Computed properties of Ba3AsCl3 (Pm-3m)

Ba3AsCl3 was derived from Sr3AsCl3 (Pm-3m; itself a constructed crystal) by replacing Sr by Ba.

How was it computed?
Structure relaxed by r2SCAN in the program VASP. Also run on that structure: the hybrid HSE06 (VASP). Relaxed separately: PBEsol (VASP).

Computing times, on virtual CPUs of a shared Intel Xeon server
Method | k-points | One run
r2SCAN (VASP) | 4×4×4 | not given
PBEsol (VASP) | 4×4×4 | not given
r2SCAN+D3(BJ) (GPAW) | 4×4×4 | 4.9 min on 2 CPUs
HSE06 (VASP) | 2×2×2 | not given
HSEsol (VASP) | 2×2×2 | not given
One run is the wall time to compute the 7-atom cell from scratch, at fixed geometry with those k-points, plus any analysis of its bands, orbitals and charges, which differs between methods.

For the thermal conductivity, force constants were fitted to randomly displaced supercells, with k-meshes of their own, for the phonons' Boltzmann equation with three-phonon, four-phonon and isotope scattering. The crystal is perfect, ordered and at its 0 K volume, and conduction and scattering by electrons are left out. With r2SCAN or PBEsol, half of about 90 measured crystals came within a fifth and nine in ten within a factor of 2, not counting the softest and most anharmonic, for which no value is given. Heat that tunnels between modes is added, by Wigner's formula. Where no program gave Born charges under r2SCAN, PBEsol's were used, which in eleven tests changed a value by up to 4%.

Where are the atoms?
data_Ba3AsCl3
_symmetry_space_group_name_H-M 'Pm-3m'
_symmetry_Int_Tables_number 221
_cell_length_a 6.454
_cell_length_b 6.454
_cell_length_c 6.454
_cell_angle_alpha 90
_cell_angle_beta 90
_cell_angle_gamma 90
loop_
_atom_site_label
_atom_site_fract_x
_atom_site_fract_y
_atom_site_fract_z
Cl1 0 0 0.5
As1 0.5 0.5 0.5
Ba1 0 0.5 0.5

What does the calculation predict?
Band gap (eV): r2SCAN gives 1.25, HSE06 gives 1.67, PBEsol gives 0.81
Formation energy (eV/atom): r2SCAN gives −2.359, PBEsol gives −2.074
Volume per atom (Å³): r2SCAN gives 38.41, PBEsol gives 36.84
Mean lattice thermal conductivity at 300 K (W/(m K)): r2SCAN gives 2.13

In r2SCAN the gap is direct; the valence edge is mainly As p; the conduction edge is mainly Ba d.

What is known of its stability?
At 0 K, r2SCAN finds no imaginary vibration at the zone centre.